Relaxed structures from a DFT study of these cases:
- C in place of one Rh atom 0.2 Å below the Al/Rh-terminated RhAl(110) surface
- C in place of one Rh atom 2.3 Å below the Al/Rh-terminated RhAl(110) surface
- C in place of one Rh atom 4.3 Å below the Al/Rh-terminated RhAl(110) surface

They can include metastable forms, forms that only their symmetry keeps from distorting, and reference structures, such as a clean host or a free molecule. Many lattices were held, and may come from another functional. Learned potentials proposed many of the starting structures, and made any amorphous part.

A slab (36 Al, 1 C and 35 Rh atoms), relaxed in rev-vdW-DF2 with the first 24 atoms held:
72
Lattice="8.9631 0 0 -2.9877 8.4505 0 0 0 24.1" pbc="T T F"
Rh 4.482 0 5.5
Al 1.992 0.704 5.5
Rh -0.498 1.408 5.5
Al 5.975 2.113 5.5
Rh 3.486 2.817 5.5
Al 0.996 3.521 5.5
Rh -1.494 4.225 5.5
Al 4.979 4.929 5.5
Rh 2.49 5.634 5.5
Al 0 6.338 5.5
Rh -2.49 7.042 5.5
Al 3.984 7.746 5.5
Al 0 0 7.613
Rh 6.473 0.704 7.613
Al 3.984 1.408 7.613
Rh 1.494 2.113 7.613
Al -0.996 2.817 7.613
Rh 5.477 3.521 7.613
Al 2.988 4.225 7.613
Rh 0.498 4.929 7.613
Al -1.992 5.634 7.613
Rh 4.482 6.338 7.613
Al 1.992 7.042 7.613
Rh -0.498 7.746 7.613
Al 1.992 0.699 9.716
Rh 8.463 1.406 9.722
Al 5.972 2.111 9.711
Rh 3.479 2.813 9.711
Al 0.993 3.528 9.711
Rh -1.493 4.228 9.725
Al 4.981 4.929 9.71
Rh 2.489 5.638 9.727
Al 0.001 6.338 9.716
Rh -2.484 7.043 9.714
Al 3.985 7.746 9.712
Rh 1.495 8.449 9.722
Rh 6.466 0.697 11.829
Al 3.98 1.397 11.84
Rh 1.49 2.123 11.807
Al 7.963 2.816 11.827
Rh 5.465 3.513 11.809
Al 2.99 4.226 11.823
Rh 0.497 4.936 11.832
Rh 4.503 6.344 11.816
Rh -0.499 7.738 11.827
Al -2.98 8.442 11.842
Al -1.985 5.638 11.854
Al 1.986 7.043 11.857
Al 1.971 0.762 13.9
Rh 8.456 1.407 13.893
Rh 3.49 2.827 13.896
Rh -1.469 4.204 13.889
Rh 2.489 5.605 13.889
Rh -2.453 7.055 13.95
Rh 1.446 8.429 13.941
Al 5.959 2.089 13.963
Al 0.98 3.564 13.984
Al 5.007 4.942 13.955
Al 3.976 7.732 13.97
Al 0.016 6.283 14.086
Rh 1.463 2.201 15.926
Rh 5.55 3.538 15.946
Rh 6.421 0.648 15.964
Rh 4.464 6.315 15.958
Rh -0.586 8 16.014
Al 7.925 2.727 16.094
Al 3.072 4.205 16.091
Al 8.885 0.01 16.17
Al 4.018 1.483 16.173
Al -1.911 5.592 16.162
Al 1.959 6.921 16.161
C 0.047 6.191 16.317

A slab (36 Al, 1 C and 35 Rh atoms), relaxed in rev-vdW-DF2 with the first 24 atoms held:
72
Lattice="8.9631 0 0 -2.9877 8.4505 0 0 0 24.1" pbc="T T F"
Rh 4.482 0 5.5
Al 1.992 0.704 5.5
Rh -0.498 1.408 5.5
Al 5.975 2.113 5.5
Rh 3.486 2.817 5.5
Al 0.996 3.521 5.5
Rh -1.494 4.225 5.5
Al 4.979 4.929 5.5
Rh 2.49 5.634 5.5
Al 0 6.338 5.5
Rh -2.49 7.042 5.5
Al 3.984 7.746 5.5
Al 0 0 7.613
Rh 6.473 0.704 7.613
Al 3.984 1.408 7.613
Rh 1.494 2.113 7.613
Al -0.996 2.817 7.613
Rh 5.477 3.521 7.613
Al 2.988 4.225 7.613
Rh 0.498 4.929 7.613
Al -1.992 5.634 7.613
Rh 4.482 6.338 7.613
Al 1.992 7.042 7.613
Rh -0.498 7.746 7.613
Al 2.009 0.712 9.727
Rh -0.493 1.415 9.724
Al 5.964 2.108 9.732
Rh 3.481 2.824 9.736
Al 0.998 3.528 9.719
Rh 7.446 4.21 9.691
Al 4.984 4.924 9.696
Rh 2.493 5.634 9.729
Al 0.014 6.332 9.716
Rh -2.441 7.06 9.684
Al 3.989 7.758 9.695
Rh 1.5 8.444 9.734
Rh 4.603 6.389 11.696
Al 0.034 0.019 11.834
Rh 6.473 0.681 11.832
Rh 1.501 2.133 11.842
Al 7.942 2.804 11.843
Rh 5.453 3.536 11.833
Rh 0.43 4.897 11.81
Al -1.982 5.634 11.825
Rh -0.467 7.739 11.842
Al 3.991 1.411 11.857
Al 2.946 4.29 11.941
Al 2 6.968 11.933
C 3.189 5.886 13.216
Rh 4.467 0.001 13.93
Rh 8.445 1.388 13.901
Rh 3.458 2.798 13.934
Rh 7.43 4.228 13.898
Rh 6.472 7.038 13.899
Al 1.978 0.694 13.973
Al 5.962 2.111 13.956
Al 0.975 3.548 13.975
Al 4.861 4.976 14.013
Al 0.03 6.305 13.977
Al 3.936 7.641 14.011
Rh 6.452 0.676 15.959
Rh 1.494 2.131 15.965
Rh 5.442 3.526 15.954
Rh 0.49 4.918 15.983
Rh -0.474 7.73 15.963
Al 0.028 0.013 16.124
Al 7.937 2.803 16.089
Al -1.99 5.629 16.111
Rh 4.545 6.368 16.087
Al 3.975 1.402 16.179
Al 2.977 4.267 16.187
Al 2.008 7.001 16.192

A slab (36 Al, 1 C and 35 Rh atoms), relaxed in rev-vdW-DF2 with the first 24 atoms held:
72
Lattice="8.9631 0 0 -2.9877 8.4505 0 0 0 24.1" pbc="T T F"
Rh 4.482 0 5.5
Al 1.992 0.704 5.5
Rh -0.498 1.408 5.5
Al 5.975 2.113 5.5
Rh 3.486 2.817 5.5
Al 0.996 3.521 5.5
Rh -1.494 4.225 5.5
Al 4.979 4.929 5.5
Rh 2.49 5.634 5.5
Al 0 6.338 5.5
Rh -2.49 7.042 5.5
Al 3.984 7.746 5.5
Al 0 0 7.613
Rh 6.473 0.704 7.613
Al 3.984 1.408 7.613
Rh 1.494 2.113 7.613
Al -0.996 2.817 7.613
Rh 5.477 3.521 7.613
Al 2.988 4.225 7.613
Rh 0.498 4.929 7.613
Al -1.992 5.634 7.613
Rh 4.482 6.338 7.613
Al 1.992 7.042 7.613
Rh -0.498 7.746 7.613
Al 2 0.711 9.719
Rh -0.497 1.411 9.718
Al 5.966 2.112 9.722
Rh 3.482 2.826 9.729
Al 0.997 3.52 9.72
Rh 7.443 4.213 9.694
Al 4.974 4.928 9.721
Rh 2.489 5.632 9.739
Al -0.002 6.338 9.704
Rh -2.465 7.053 9.694
Al 3.988 7.75 9.705
Rh 1.499 8.443 9.718
Al 0.019 0.01 11.833
Rh 6.482 0.698 11.825
Al 3.996 1.375 11.817
Rh 1.512 2.121 11.832
Al 7.964 2.819 11.837
Rh 5.453 3.514 11.839
Rh 0.451 4.942 11.78
Al 6.951 5.628 11.825
Rh 4.502 6.379 11.782
Rh -0.489 7.737 11.822
Al 2.956 4.312 11.95
Al 2.01 6.999 11.894
Rh -0.478 1.42 13.898
Rh 3.537 2.642 13.923
Rh 7.454 4.233 13.889
Rh 6.47 7.031 13.887
Rh 1.523 8.398 13.906
Al 1.982 0.663 13.962
Al 6.007 2.101 13.962
Al 1.018 3.607 13.97
C 2.851 4.582 14.024
Al 4.882 4.981 13.982
Al 0.042 6.314 13.956
Al 3.98 7.714 13.965
Rh -0.481 7.733 15.949
Rh 6.481 0.697 15.958
Rh 1.498 2.124 15.956
Rh 5.474 3.524 15.953
Rh 0.444 4.941 15.987
Rh 4.538 6.403 16.009
Al 0.035 0.019 16.122
Al 7.96 2.815 16.107
Al 2.966 4.324 16.135
Al 6.969 5.625 16.116
Al 2.014 7.011 16.138
Al 3.992 1.388 16.163

A slab (36 Al, 1 C and 35 Rh atoms), relaxed in rev-vdW-DF2 with the first 24 atoms held:
72
Lattice="8.9631 0 0 -2.9877 8.4505 0 0 0 24.1" pbc="T T F"
Rh 4.482 0 5.5
Al 1.992 0.704 5.5
Rh -0.498 1.408 5.5
Al 5.975 2.113 5.5
Rh 3.486 2.817 5.5
Al 0.996 3.521 5.5
Rh -1.494 4.225 5.5
Al 4.979 4.929 5.5
Rh 2.49 5.634 5.5
Al 0 6.338 5.5
Rh -2.49 7.042 5.5
Al 3.984 7.746 5.5
Al 0 0 7.613
Rh 6.473 0.704 7.613
Al 3.984 1.408 7.613
Rh 1.494 2.113 7.613
Al -0.996 2.817 7.613
Rh 5.477 3.521 7.613
Al 2.988 4.225 7.613
Rh 0.498 4.929 7.613
Al -1.992 5.634 7.613
Rh 4.482 6.338 7.613
Al 1.992 7.042 7.613
Rh -0.498 7.746 7.613
Al 1.997 0.707 9.717
Rh -0.498 1.408 9.722
Al 5.971 2.11 9.717
Rh 3.488 2.824 9.723
Al 0.996 3.524 9.711
Rh 7.455 4.22 9.711
Al 4.977 4.933 9.712
Rh 2.49 5.634 9.733
Al 0.003 6.334 9.712
Rh -2.475 7.047 9.712
Al 3.984 7.744 9.711
Rh 1.492 8.443 9.723
Rh 6.468 0.69 11.816
Al 3.984 1.409 11.815
Rh 1.5 2.127 11.816
Al 7.965 2.818 11.836
Rh 5.476 3.533 11.83
Rh 0.495 4.928 11.817
Al -1.991 5.633 11.839
Rh 4.485 6.339 11.817
Rh -0.496 7.734 11.83
Al -2.984 8.449 11.837
Al 2.97 4.277 11.901
Al 2.011 6.991 11.901
Rh 4.477 0.014 13.876
Al 1.974 0.692 13.921
Rh -0.497 1.408 13.877
Al 5.993 2.124 13.921
Rh 3.491 2.802 13.876
Rh -1.45 4.251 13.914
Rh 6.431 7.015 13.914
Al 1.049 3.581 13.977
Al 4.895 4.941 13.974
Al 0.085 6.325 13.974
Al 3.932 7.686 13.977
Rh 6.495 0.759 15.922
Rh 1.474 2.057 15.922
Rh 5.535 3.507 15.919
Rh -0.554 7.76 15.919
Rh 0.621 4.979 16.005
Rh 4.361 6.288 16.005
Al -0.952 2.846 16.12
Al -1.991 5.634 16.086
Al 5.934 8.421 16.12
Al 3.984 1.408 16.162
Al 3.106 3.893 16.195
Al 1.876 7.374 16.194
C 2.491 5.634 16.666

A slab (36 Al, 1 C and 35 Rh atoms), relaxed in rev-vdW-DF2 with the first 24 atoms held:
72
Lattice="8.9631 0 0 -2.9877 8.4505 0 0 0 24.1" pbc="T T F"
Rh 4.482 0 5.5
Al 1.992 0.704 5.5
Rh -0.498 1.408 5.5
Al 5.975 2.113 5.5
Rh 3.486 2.817 5.5
Al 0.996 3.521 5.5
Rh -1.494 4.225 5.5
Al 4.979 4.929 5.5
Rh 2.49 5.634 5.5
Al 0 6.338 5.5
Rh -2.49 7.042 5.5
Al 3.984 7.746 5.5
Al 0 0 7.613
Rh 6.473 0.704 7.613
Al 3.984 1.408 7.613
Rh 1.494 2.113 7.613
Al -0.996 2.817 7.613
Rh 5.477 3.521 7.613
Al 2.988 4.225 7.613
Rh 0.498 4.929 7.613
Al -1.992 5.634 7.613
Rh 4.482 6.338 7.613
Al 1.992 7.042 7.613
Rh -0.498 7.746 7.613
Al 1.989 0.702 9.707
Rh -0.501 1.416 9.724
Al 5.958 2.105 9.726
Rh 3.466 2.823 9.735
Rh 7.452 4.219 9.706
Al 4.969 4.932 9.727
Rh 2.507 5.641 9.654
Al 0.009 6.294 9.749
Rh -2.485 7.034 9.722
Al 3.986 7.743 9.731
Rh 1.483 8.433 9.734
Al 0.975 3.561 9.751
Rh 6.463 0.692 11.829
Rh 1.477 2.101 11.792
Al -0.996 2.861 11.825
Rh 5.46 3.526 11.823
Al 2.886 4.266 11.837
Al -1.947 5.599 11.831
Rh 4.476 6.332 11.847
Al 1.943 6.951 11.835
Rh -0.512 7.744 11.791
Al 5.966 8.445 11.837
Al 3.982 1.409 11.854
C 1.236 5.195 12.652
Rh -0.474 1.447 13.877
Rh 3.48 2.842 13.897
Al 0.976 3.579 13.905
Rh 7.416 4.194 13.911
Al 0.019 6.279 13.912
Rh -2.437 7.035 13.878
Rh 1.512 8.427 13.904
Al 2.018 0.713 13.957
Al 5.96 2.108 13.974
Al 5.023 4.931 14.01
Al 4.05 7.784 13.992
Rh 2.659 5.704 14.091
Rh 1.515 2.149 15.939
Rh -0.47 7.732 15.943
Rh 6.495 0.723 15.973
Rh 5.443 3.499 16.013
Rh 0.52 4.931 15.975
Rh 4.591 6.379 16.046
Al 0.051 0.047 16.104
Al 3.983 1.396 16.139
Al -1.939 5.603 16.144
Al -0.989 2.837 16.15
Al 3.008 4.253 16.211
Al 2.028 7.052 16.207

A slab (36 Al, 1 C and 35 Rh atoms), relaxed in rev-vdW-DF2 with the first 24 atoms held:
72
Lattice="8.9631 0 0 -2.9877 8.4505 0 0 0 24.1" pbc="T T F"
Rh 4.482 0 5.5
Al 1.992 0.704 5.5
Rh -0.498 1.408 5.5
Al 5.975 2.113 5.5
Rh 3.486 2.817 5.5
Al 0.996 3.521 5.5
Rh -1.494 4.225 5.5
Al 4.979 4.929 5.5
Rh 2.49 5.634 5.5
Al 0 6.338 5.5
Rh -2.49 7.042 5.5
Al 3.984 7.746 5.5
Al 0 0 7.613
Rh 6.473 0.704 7.613
Al 3.984 1.408 7.613
Rh 1.494 2.113 7.613
Al -0.996 2.817 7.613
Rh 5.477 3.521 7.613
Al 2.988 4.225 7.613
Rh 0.498 4.929 7.613
Al -1.992 5.634 7.613
Rh 4.482 6.338 7.613
Al 1.992 7.042 7.613
Rh -0.498 7.746 7.613
Rh 2.608 5.683 9.613
Al 1.994 0.704 9.717
Rh -0.494 1.427 9.736
Al 5.949 2.098 9.729
Rh 3.464 2.824 9.731
Rh 7.404 4.195 9.703
Al 4.988 4.921 9.724
Rh -2.472 7.032 9.738
Al 4.006 7.77 9.725
Rh 1.484 8.431 9.727
Al 0.959 3.579 9.807
Al 0.003 6.271 9.799
C 1.175 5.176 11.103
Rh 6.444 0.686 11.832
Al 3.96 1.401 11.834
Rh 1.452 2.083 11.847
Rh 5.443 3.519 11.839
Rh 4.461 6.326 11.837
Rh -0.54 7.742 11.847
Al 5.946 8.437 11.849
Al 7.951 2.852 11.854
Al 2.864 4.251 11.86
Al -1.964 5.595 11.854
Al 1.92 6.949 11.858
Rh 8.44 1.408 13.901
Rh 3.437 2.82 13.887
Al 0.951 3.533 13.949
Rh 7.423 4.206 13.922
Rh 6.47 7.027 13.903
Rh 1.465 8.417 13.887
Al 1.969 0.693 13.986
Al 5.932 2.098 13.972
Al 4.954 4.925 13.989
Rh 2.493 5.636 13.981
Al -0.021 6.299 13.953
Al 3.978 7.733 13.98
Rh 6.444 0.695 15.964
Rh 1.468 2.112 15.972
Rh 5.422 3.497 15.991
Rh 0.468 4.916 15.96
Rh 4.505 6.342 16.009
Rh -0.517 7.725 15.975
Al 3.948 1.384 16.129
Al 5.965 8.449 16.135
Al 7.937 2.805 16.15
Al 2.955 4.225 16.166
Al 6.954 5.616 16.157
Al 1.974 7.029 16.167
